Relaxed surfaces of Rb3Se17Y18Sn4 (C2/m)

Miller indices refer to the conventional cell with roughly a = 7.2 Å, b = 12.4 Å, c = 24.9 Å, beta = 95.5°. A slab's termination, or an adsorbate's site, needn't be the most stable one. Unless it was free, the lattice is the bulk crystal's, which may come from another functional.

A (001) slab with Rb2Se17Sn4Y18 beyond the crystal's formula (5 Rb, 34 Se, 8 Sn and 36 Y atoms), relaxed in PBEsol:
83
Lattice="7.1479 0 0 -3.5745 6.1899 0 0 0 65.3336" pbc="T T F"
Rb 3.568 6.18 8.207
Se 1.193 2.066 10.322
Se 4.774 4.102 10.325
Se 1.165 6.186 10.325
Y 5.951 2.051 11.816
Y 2.375 4.115 11.784
Y -1.2 6.179 11.816
Se 3.56 2.07 13.584
Se 0.012 4.118 13.584
Sn 3.557 6.162 13.621
Y 4.692 0.039 15.312
Y 1.183 2.049 15.307
Y -2.313 4.083 15.312
Se 5.959 2.043 17.006
Sn 2.387 4.135 16.983
Se -1.211 6.182 17.006
Y 0.016 0.028 18.695
Y 3.584 2.024 18.662
Y -0.04 4.116 18.662
Se 1.186 2.055 20.303
Se 4.754 4.122 20.305
Se 1.192 6.178 20.305
Y 5.937 2.085 21.946
Y 2.355 4.079 21.916
Y -1.163 6.184 21.946
Se 3.561 2.07 23.597
Se 0.012 4.119 23.597
Sn 3.557 6.162 23.624
Y 4.677 0.037 25.291
Y 1.188 2.058 25.294
Y -2.307 4.068 25.291
Se 5.961 2.041 27.021
Sn 2.39 4.14 26.977
Se -1.214 6.183 27.021
Y 3.572 2.059 28.728
Y -0.004 4.123 28.728
Y 0 0 28.757
Se 1.188 2.058 30.286
Se 4.768 4.118 30.282
Se 1.182 6.189 30.282
Rb 5.953 2.059 32.667
Rb 2.379 4.122 32.667
Rb -1.194 6.185 32.667
Se 3.571 6.186 35.047
Se 3.577 2.055 35.051
Se -0.01 4.125 35.051
Y 1.185 2.054 36.577
Y 4.762 4.12 36.605
Y 1.187 6.185 36.605
Se 2.372 0.012 38.313
Se -1.175 2.06 38.313
Sn 2.369 4.104 38.357
Y 3.657 2.017 40.042
Y -0.082 4.175 40.042
Y 3.57 6.185 40.04
Sn 1.202 2.082 41.709
Se 4.747 4.124 41.737
Se 1.198 6.173 41.737
Y 5.922 2.06 43.387
Y 2.404 4.164 43.417
Y -1.178 6.158 43.387
Se 3.567 2.066 45.029
Se 0.005 4.122 45.029
Se 3.573 6.189 45.03
Y 1.169 2.026 46.639
Y 4.749 0.03 46.671
Y -2.349 4.127 46.671
Se 2.375 0.011 48.327
Se -1.178 2.062 48.327
Sn 2.372 4.108 48.351
Y 0.002 0.004 50.026
Y 3.641 2.014 50.022
Y -0.076 4.16 50.022
Sn 1.201 2.081 51.712
Se 4.747 4.125 51.75
Se 1.199 6.173 51.75
Y 2.382 0.002 53.517
Y -1.19 2.064 53.517
Y 2.383 4.129 53.549
Se 3.594 2.058 55.008
Se -0.016 4.141 55.008
Se 3.566 6.178 55.012
Rb 1.191 2.064 57.126

A (001) slab (6 Rb, 34 Se, 8 Sn and 36 Y atoms), relaxed in PBEsol:
84
Lattice="7.1473 0 0 0 12.3808 0 0 0 40.6168" pbc="T T F"
Rb 7.143 0 8.206
Rb 7.142 4.127 8.205
Rb 7.142 8.254 8.205
Se 2.39 0 10.327
Se 5.937 2.071 10.331
Se 2.385 4.119 10.335
Se 5.933 6.19 10.33
Se 2.385 8.262 10.335
Se 5.937 10.31 10.331
Y 4.733 0 11.839
Y 1.199 6.19 11.832
Y 1.204 2.06 11.863
Y 4.732 4.124 11.865
Y 4.732 8.257 11.865
Y 1.204 10.321 11.863
Sn 7.114 0 13.628
Se 3.581 2.049 13.595
Se 7.146 4.142 13.592
Sn 3.549 6.19 13.643
Se 7.146 8.239 13.592
Se 3.581 10.332 13.595
Y 2.368 0 15.317
Y 5.959 2.149 15.323
Y 2.381 4.031 15.323
Y 5.955 6.19 15.32
Y 2.381 8.35 15.323
Y 5.959 10.232 15.323
Sn 4.78 0 16.989
Se 1.177 2.049 17.017
Se 4.752 4.139 17.014
Sn 1.215 6.19 16.99
Se 4.752 8.242 17.014
Se 1.177 10.332 17.017
Y 0.038 0 18.692
Y 3.55 2.089 18.669
Y 7.125 4.099 18.664
Y 3.616 6.19 18.699
Y 7.125 8.281 18.664
Y 3.55 10.292 18.669
Se 2.376 0 20.308
Se 5.953 2.056 20.309
Se 2.38 4.135 20.308
Se 5.957 6.19 20.308
Se 2.38 8.246 20.308
Se 5.953 10.325 20.309
Y 4.717 0 21.917
Y 4.783 4.102 21.948
Y 1.147 6.19 21.925
Y 4.783 8.279 21.948
Y 1.208 2.091 21.953
Y 1.208 10.29 21.953
Sn 7.118 0 23.627
Se 3.581 2.051 23.603
Se 0.008 4.141 23.6
Sn 3.553 6.19 23.628
Se 0.008 8.239 23.6
Se 3.581 10.33 23.603
Y 2.378 0 25.296
Y 5.952 2.159 25.294
Y 2.374 4.042 25.294
Y 5.965 6.19 25.3
Y 2.374 8.339 25.294
Y 5.952 10.222 25.294
Sn 4.784 0 26.974
Se 1.187 2.048 27.024
Se 4.751 4.142 27.021
Sn 1.218 6.19 26.989
Se 4.751 8.239 27.021
Se 1.187 10.332 27.024
Y 7.134 0 28.784
Y 3.601 2.067 28.752
Y 7.129 4.131 28.754
Y 3.6 6.19 28.778
Y 7.129 8.25 28.754
Y 3.601 10.314 28.752
Se 2.399 0 30.287
Se 5.948 2.072 30.282
Se 2.395 4.119 30.285
Se 5.943 6.19 30.29
Se 2.395 8.261 30.285
Se 5.948 10.309 30.282
Rb 1.191 2.064 32.412
Rb 1.19 6.19 32.411
Rb 1.191 10.317 32.412

A (001) slab (6 Rb, 34 Se, 8 Sn and 36 Y atoms), relaxed in PBEsol:
84
Lattice="7.1473 0 0 0 12.3808 0 0 0 40.6168" pbc="T T F"
Rb 0.08 0.431 8.086
Rb 0.067 7.864 8.09
Rb 3.572 10.315 8.116
Se 2.391 0.001 10.326
Se 2.34 4.108 10.332
Se 2.393 8.25 10.331
Se 5.998 10.313 10.251
Se 5.922 2.089 10.383
Se 5.922 6.178 10.377
Y 4.766 0.01 11.833
Y 1.176 2.093 11.847
Y 4.694 4.13 11.809
Y 1.181 6.143 11.808
Y 4.773 8.249 11.865
Y 1.198 10.313 11.874
Se 3.573 2.042 13.598
Se 7.129 4.141 13.603
Sn 3.539 6.199 13.637
Se 0.01 8.236 13.592
Se 3.587 10.333 13.588
Sn 7.129 12.379 13.627
Y 5.955 2.142 15.323
Y 2.381 4.04 15.317
Y 5.945 6.193 15.317
Y 2.381 8.349 15.323
Y 5.958 10.232 15.319
Y 2.374 12.376 15.322
Se 1.177 2.05 17.014
Se 4.749 4.14 17.012
Sn 1.208 6.192 16.988
Se 4.754 8.243 17.015
Se 1.179 10.33 17.019
Sn 4.784 12.377 16.991
Y 3.55 2.087 18.667
Y 7.121 4.1 18.664
Y 3.611 6.194 18.697
Y 7.126 8.283 18.669
Y 3.553 10.29 18.672
Y 0.04 12.377 18.697
Se 2.379 0 20.31
Se 5.954 2.055 20.307
Se 2.38 4.135 20.304
Se 5.953 6.19 20.307
Se 2.379 8.245 20.31
Se 5.952 10.325 20.313
Y 4.722 0.003 21.92
Y 1.207 2.093 21.947
Y 4.78 4.1 21.945
Y 1.145 6.187 21.92
Y 4.783 8.277 21.95
Y 1.212 10.29 21.953
Sn 7.125 0.001 23.629
Se 3.579 2.053 23.601
Se 0.007 4.139 23.598
Sn 3.549 6.187 23.626
Se 0.008 8.24 23.603
Se 3.584 10.331 23.605
Y 2.388 0.002 25.3
Y 5.951 2.159 25.294
Y 2.375 4.041 25.298
Y 5.959 6.186 25.295
Y 2.378 8.332 25.294
Y 5.951 10.23 25.299
Sn 4.794 0.008 26.98
Se 1.175 2.045 27.024
Se 4.746 4.142 27.028
Sn 1.204 6.188 26.989
Se 4.759 8.233 27.019
Se 1.204 10.331 27.014
Y 7.134 4.122 28.743
Y 3.559 2.058 28.752
Y 3.567 6.201 28.784
Y 0.01 8.283 28.77
Y 3.639 10.321 28.807
Y 0.005 12.334 28.808
Se 2.411 8.279 30.234
Se 2.411 12.368 30.24
Se 5.94 2.06 30.286
Se 5.942 6.191 30.291
Se 5.993 10.299 30.285
Se 2.334 4.122 30.366
Rb 1.118 1.674 32.527
Rb 4.761 4.125 32.501
Rb 1.106 6.621 32.531

A (001) slab with Rb beyond the crystal's formula (7 Rb, 34 Se, 8 Sn and 36 Y atoms), relaxed in PBEsol:
85
Lattice="7.1479 0 0 -3.5745 6.1899 0 0 0 65.3336" pbc="T T F"
Rb 3.569 2.053 8.147
Rb -0.007 4.118 8.147
Se 1.179 2.042 10.319
Se 4.758 4.124 10.324
Se 1.192 6.183 10.324
Y 5.948 2.055 11.882
Y 2.372 4.11 11.854
Y -1.195 6.179 11.882
Se 3.56 2.071 13.59
Se 0.013 4.119 13.59
Sn 3.557 6.162 13.629
Y 4.68 0.044 15.315
Y 1.186 2.054 15.313
Y -2.303 4.075 15.315
Se 5.961 2.043 17.012
Sn 2.39 4.141 16.983
Se -1.212 6.183 17.012
Y 0.019 0.033 18.691
Y 3.586 2.028 18.661
Y -0.037 4.12 18.661
Se 1.187 2.057 20.305
Se 4.756 4.124 20.305
Se 1.193 6.181 20.305
Y 5.938 2.087 21.949
Y 2.356 4.081 21.918
Y -1.162 6.185 21.949
Se 3.562 2.072 23.599
Se 0.013 4.121 23.599
Sn 3.558 6.164 23.627
Y 4.678 0.039 25.294
Y 1.189 2.06 25.296
Y -2.306 4.071 25.294
Se 5.963 2.043 27.023
Sn 2.391 4.141 26.978
Se -1.213 6.185 27.023
Y 3.573 2.06 28.731
Y -0.003 4.125 28.731
Y 0.001 0.002 28.76
Se 4.757 0 30.284
Se 1.189 2.059 30.288
Se -2.379 4.12 30.284
Rb 5.953 2.059 32.667
Rb 2.379 4.122 32.667
Rb -1.194 6.185 32.667
Se 3.576 2.053 35.049
Se -0.01 4.124 35.049
Se 3.57 6.184 35.046
Y 1.185 2.052 36.574
Y 4.762 4.119 36.603
Y 1.185 6.183 36.603
Se 2.371 0.01 38.311
Se -1.176 2.058 38.311
Sn 2.368 4.102 38.355
Y 3.655 2.014 40.04
Y -0.083 4.172 40.04
Y 3.569 6.183 40.037
Sn 1.2 2.08 41.707
Se 4.746 4.122 41.734
Se 1.196 6.171 41.734
Y 5.921 2.058 43.385
Y 2.403 4.162 43.415
Y -1.179 6.157 43.385
Se 3.565 2.062 45.028
Se 0.003 4.119 45.028
Se 3.571 6.186 45.028
Y 1.166 2.02 46.643
Y 4.748 0.025 46.672
Y -2.353 4.124 46.672
Se 2.372 0.011 48.322
Se -1.177 2.06 48.322
Sn 2.368 4.103 48.35
Y 0 0 50.021
Y 3.653 2.01 50.019
Y -0.087 4.169 50.019
Sn 1.201 2.081 51.704
Se 4.746 4.125 51.744
Se 1.198 6.173 51.744
Y 5.953 2.065 53.452
Y 2.386 4.134 53.48
Y -1.189 6.188 53.452
Se 0.007 0.012 55.015
Se 3.567 2.061 55.01
Se 0.001 4.119 55.01
Rb 4.764 0 57.187
Rb -2.382 4.126 57.187

A (001) slab with Rb4 beyond the crystal's formula (10 Rb, 34 Se, 8 Sn and 36 Y atoms), relaxed in PBEsol:
88
Lattice="7.1479 0 0 0.0012 12.3798 0 0 0 40.6168" pbc="T T F"
Rb 7.146 0.008 8.012
Rb 3.566 2.196 8.072
Rb 7.135 4.23 8.143
Rb 7.135 8.163 8.143
Rb 3.569 10.201 8.072
Se 4.743 0.005 10.29
Se 1.186 2.081 10.312
Se 4.76 4.157 10.337
Se 4.765 8.243 10.341
Se 1.182 10.316 10.308
Se 1.209 6.194 10.355
Y 2.386 0.008 11.896
Y 5.937 2.083 11.868
Y 2.383 4.132 11.904
Y 5.962 6.199 11.907
Y 2.382 8.267 11.877
Y 5.939 10.317 11.895
Sn 7.131 0.025 13.623
Se 3.587 2.066 13.594
Se 7.139 4.11 13.599
Sn 3.563 6.215 13.647
Se 0.019 8.264 13.599
Se 3.56 10.309 13.594
Y 1.274 2.108 15.316
Y 4.763 4.126 15.313
Y 1.104 6.144 15.317
Y 4.848 8.311 15.315
Y 1.189 10.328 15.314
Y 4.683 12.335 15.311
Se 2.366 0.002 17.015
Sn 5.968 2.043 16.987
Se 2.389 4.144 17.014
Se 5.936 6.193 17.018
Sn 2.393 8.236 16.985
Se 5.965 10.337 17.016
Y 3.541 2.066 18.663
Y 0.016 4.153 18.664
Y 3.593 6.155 18.692
Y 7.115 8.258 18.663
Y 3.589 10.347 18.664
Y 0.023 12.345 18.691
Se 4.772 0.006 20.308
Se 1.185 2.062 20.311
Se 4.764 4.129 20.308
Se 1.195 6.196 20.306
Se 4.756 8.252 20.309
Se 1.191 10.319 20.308
Y 5.936 2.103 21.925
Y 2.359 8.293 21.925
Y 2.413 0 21.953
Y 2.364 4.105 21.953
Y 5.988 6.192 21.954
Y 5.94 10.291 21.953
Sn 7.136 0.022 23.631
Se 3.593 2.065 23.599
Se 7.139 4.114 23.603
Sn 3.56 6.215 23.63
Se 0.015 8.256 23.602
Se 3.564 10.301 23.601
Y 1.276 2.115 25.299
Y 4.765 4.132 25.303
Y 1.107 6.15 25.301
Y 4.847 8.303 25.306
Y 1.193 10.31 25.303
Y 4.681 12.327 25.302
Sn 5.965 2.043 26.97
Se 2.389 4.148 27.018
Se 5.941 6.192 27.023
Sn 2.397 8.234 26.994
Se 5.97 10.329 27.022
Se 2.363 12.374 27.018
Y 3.566 2.059 28.71
Y 7.146 4.126 28.712
Y 3.591 6.176 28.749
Y 7.142 8.25 28.721
Y 3.591 10.321 28.721
Y 7.147 12.371 28.74
Se 4.763 0.015 30.276
Se 1.172 2.064 30.262
Se 4.769 4.101 30.28
Se 1.195 6.177 30.305
Se 4.786 8.253 30.326
Se 1.2 10.322 30.309
Rb 2.394 0.095 32.474
Rb 2.393 4.028 32.474
Rb 5.963 6.062 32.545
Rb 5.961 10.437 32.545
Rb 2.383 8.25 32.605

A (001) slab with Rb2Se34Sn8Y36 beyond the crystal's formula (8 Rb, 68 Se, 16 Sn and 72 Y atoms), relaxed in PBEsol:
164
Lattice="7.1479 0 0 0.0012 12.3798 0 0 0 65.3336" pbc="T T F"
Rb 7.125 0.008 8.085
Se 4.751 0.001 10.34
Se 1.19 2.051 10.334
Se 4.771 4.113 10.313
Se 1.192 6.189 10.309
Se 4.782 8.284 10.317
Se 1.183 10.345 10.328
Y 5.943 2.091 11.748
Y 2.394 4.154 11.704
Y 5.952 6.196 11.687
Y 2.392 8.241 11.671
Y 2.379 0.006 11.791
Y 5.948 10.306 11.777
Sn 7.129 0.024 13.621
Se 3.584 2.073 13.589
Se 7.146 4.123 13.579
Sn 3.571 6.215 13.591
Se 0.023 8.255 13.578
Se 3.558 10.303 13.588
Y 1.252 2.103 15.292
Y 4.764 4.144 15.277
Y 1.141 6.157 15.275
Y 4.83 8.281 15.283
Y 1.185 10.323 15.286
Y 4.703 12.342 15.298
Se 2.362 0.006 17.003
Sn 5.959 2.058 16.978
Se 2.39 4.147 16.997
Se 5.949 6.196 16.995
Sn 2.393 8.243 16.977
Se 5.96 10.332 17.001
Y 3.537 2.072 18.664
Y 0.015 4.162 18.662
Y 3.593 6.167 18.696
Y 7.115 8.262 18.661
Y 3.586 10.351 18.664
Y 0.012 12.359 18.701
Se 4.768 0.01 20.303
Se 1.179 2.068 20.305
Se 4.762 4.135 20.302
Se 1.198 6.201 20.3
Se 4.756 8.256 20.305
Se 1.187 10.324 20.302
Y 2.41 0.007 21.943
Y 5.931 2.106 21.916
Y 2.364 4.107 21.943
Y 5.986 6.196 21.943
Y 2.359 8.297 21.915
Y 5.937 10.297 21.943
Sn 7.132 0.027 23.625
Se 3.586 2.071 23.596
Se 7.135 4.119 23.596
Sn 3.559 6.217 23.624
Se 0.013 8.261 23.595
Se 3.561 10.309 23.596
Y 1.266 2.12 25.293
Y 4.763 4.13 25.294
Y 1.105 6.153 25.291
Y 4.841 8.309 25.293
Y 1.189 10.32 25.294
Y 4.679 12.343 25.291
Se 2.359 0.006 27.021
Sn 5.964 2.049 26.978
Se 2.388 4.149 27.02
Se 5.934 6.196 27.02
Sn 2.391 8.239 26.978
Se 5.962 10.339 27.02
Y 3.569 2.067 28.728
Y 7.145 4.131 28.729
Y 7.144 8.257 28.728
Y 3.572 10.321 28.729
Y 7.147 0 28.758
Y 3.574 6.19 28.758
Se 4.755 0.001 30.283
Se 1.194 2.072 30.283
Se 4.762 4.132 30.287
Se 1.182 6.191 30.282
Se 4.769 8.262 30.283
Se 1.188 10.322 30.287
Rb 2.38 0.005 32.667
Rb 5.954 2.068 32.667
Rb 2.379 4.131 32.667
Rb 5.955 6.195 32.667
Rb 2.381 8.258 32.667
Rb 5.954 10.321 32.667
Se 7.146 0.005 35.046
Se 3.573 6.195 35.046
Se 3.566 2.065 35.05
Se 0.004 4.136 35.051
Se 7.141 8.255 35.05
Se 3.579 10.326 35.051
Y 4.762 0.005 36.605
Y 1.19 2.07 36.605
Y 4.76 4.136 36.576
Y 1.189 6.195 36.605
Y 4.765 8.259 36.605
Y 1.188 10.326 36.575
Se 2.4 4.13 38.313
Se 5.947 6.177 38.314
Se 5.975 10.32 38.313
Se 2.373 12.367 38.314
Sn 5.944 2.087 38.355
Sn 2.37 8.277 38.355
Y 7.145 0.007 40.039
Y 3.494 2.017 40.041
Y 0.081 4.173 40.042
Y 3.572 6.196 40.039
Y 7.069 8.206 40.041
Y 3.657 10.363 40.042
Se 4.773 0.017 41.737
Se 1.174 2.065 41.739
Sn 4.775 4.109 41.709
Se 1.199 6.207 41.738
Se 4.749 8.256 41.738
Sn 1.203 10.299 41.708
Y 2.398 0.029 43.391
Y 5.975 2.03 43.418
Y 2.348 4.131 43.39
Y 5.971 6.22 43.391
Y 2.403 8.22 43.418
Y 5.925 10.32 43.391
Se 0 0.002 45.032
Se 3.578 2.07 45.029
Se 7.136 4.126 45.033
Se 3.572 6.192 45.032
Se 0.007 8.258 45.028
Se 3.567 10.316 45.031
Y 4.741 4.159 46.637
Y 1.176 10.347 46.633
Y 1.219 2.065 46.673
Y 1.172 6.165 46.672
Y 4.797 8.255 46.67
Y 4.749 12.355 46.669
Se 2.385 4.13 48.338
Se 5.944 6.179 48.337
Se 5.973 10.321 48.331
Se 2.375 12.375 48.333
Sn 5.942 2.083 48.357
Sn 2.375 8.268 48.356
Y 0.002 0.003 50.048
Y 7.083 8.223 50.041
Y 3.632 10.364 50.036
Y 3.504 2.045 50.05
Y 0.046 4.169 50.059
Y 3.571 6.183 50.056
Se 4.776 0.024 51.745
Sn 4.763 4.112 51.742
Se 4.751 8.254 51.745
Sn 1.206 10.303 51.713
Se 1.163 2.071 51.755
Se 1.189 6.203 51.755
Y 5.956 10.321 53.543
Y 2.387 0.02 53.556
Y 2.383 4.13 53.646
Y 5.941 6.173 53.63
Y 2.391 8.236 53.586
Y 5.942 2.085 53.663
Se 3.553 2.042 55.016
Se 7.143 4.137 55.024
Se 3.564 6.214 55.021
Se 7.145 8.275 55
Se 3.583 10.325 54.994
Se 0.005 12.361 55.005
Rb 1.209 10.318 57.249

A (001) slab with Se3 beyond the crystal's formula (3 Rb, 20 Se, 4 Sn and 18 Y atoms), relaxed in PBEsol:
45
Lattice="7.1479 0 0 -3.5745 6.1899 0 0 0 40.6168" pbc="T T F"
Se 2.378 0.008 7.977
Se -1.182 2.063 7.977
Se 2.373 4.111 7.976
Y 3.582 2.061 9.32
Y -0.006 4.133 9.32
Y 3.567 6.179 9.303
Se 4.779 0 11.231
Sn 1.184 2.05 11.242
Se -2.39 4.139 11.231
Y 5.909 2.1 12.884
Y 2.385 4.131 12.884
Y -1.137 6.167 12.884
Sn 0.007 0.012 14.618
Se 3.57 2.067 14.651
Se 0.005 4.125 14.651
Y 4.771 0.004 16.37
Y 1.19 2.061 16.409
Y -2.382 4.133 16.37
Se 2.393 0 17.925
Se -1.196 2.072 17.925
Se 2.379 4.12 17.928
Rb 0 0 20.308
Rb 3.576 2.062 20.308
Rb -0.003 4.128 20.308
Se 4.755 0 22.692
Se 1.195 2.069 22.689
Se -2.378 4.118 22.692
Y 5.956 2.057 24.247
Y 2.384 4.129 24.208
Y -1.197 6.186 24.247
Se 3.569 2.065 25.965
Se 0.004 4.123 25.965
Sn 3.567 6.178 25.999
Y 4.71 0.023 27.733
Y 1.189 2.059 27.733
Y -2.336 4.09 27.733
Se 2.369 0 29.385
Se -1.185 2.051 29.385
Sn 2.39 4.14 29.375
Y 0.007 0.011 31.314
Y 3.58 2.057 31.297
Y -0.009 4.129 31.297
Se 1.2 2.079 32.641
Se 4.756 4.127 32.64
Se 1.195 6.182 32.64

A (001) slab with Rb3Se10Y6 beyond the crystal's formula (6 Rb, 27 Se, 4 Sn and 24 Y atoms), relaxed in PBEsol:
61
Lattice="7.1479 0 0 -3.5745 6.1899 0 0 0 51.9046" pbc="T T F"
Se 3.568 2.054 8.105
Se -0.006 4.117 8.105
Y 1.342 2.325 9.703
Y 4.916 3.846 9.703
Y 0.873 6.181 9.703
Se 6.049 1.885 11.181
Se 2.474 4.286 11.181
Se -1.393 6.181 11.181
Rb 3.57 2.056 13.641
Rb -0.005 4.12 13.641
Rb 3.569 6.182 13.721
Se 1.192 2.065 15.968
Se 4.771 4.109 15.972
Se 1.172 6.186 15.972
Y 5.95 2.058 17.546
Y 2.375 4.114 17.518
Y -1.193 6.182 17.546
Se 3.562 2.074 19.237
Se 0.015 4.122 19.237
Sn 3.559 6.165 19.284
Y 4.678 0.047 20.962
Y 1.189 2.059 20.96
Y -2.299 4.075 20.962
Sn 2.393 4.145 22.631
Se 5.963 2.045 22.659
Se -1.211 6.187 22.659
Y 0.022 0.037 24.339
Y 3.588 2.032 24.309
Y -0.034 4.123 24.309
Se 1.19 2.061 25.952
Se 4.758 4.127 25.952
Se 1.195 6.184 25.952
Y 5.94 2.089 27.595
Y 2.358 4.084 27.565
Y -1.161 6.188 27.595
Se 3.564 2.077 29.245
Se 0.016 4.125 29.245
Sn 3.56 6.166 29.274
Y 4.678 0.047 30.943
Y 1.191 2.063 30.944
Y -2.299 4.075 30.943
Sn 2.394 4.146 32.621
Se 2.364 0 32.668
Se -1.182 2.047 32.668
Y 0.005 0.008 34.386
Y 3.577 2.064 34.358
Y -0.002 4.13 34.358
Se 4.756 0.013 35.933
Se 1.187 2.057 35.936
Se -2.367 4.125 35.933
Rb 2.384 4.129 38.183
Rb 2.384 0.002 38.263
Rb -1.191 2.065 38.263
Se 3.479 2.237 40.724
Se 0.197 4.131 40.724
Se 3.478 6.025 40.724
Y 4.611 0.275 42.202
Y 1.037 1.796 42.202
Y -2.068 4.131 42.202
Se 2.385 0.004 43.799
Se -1.189 2.068 43.799
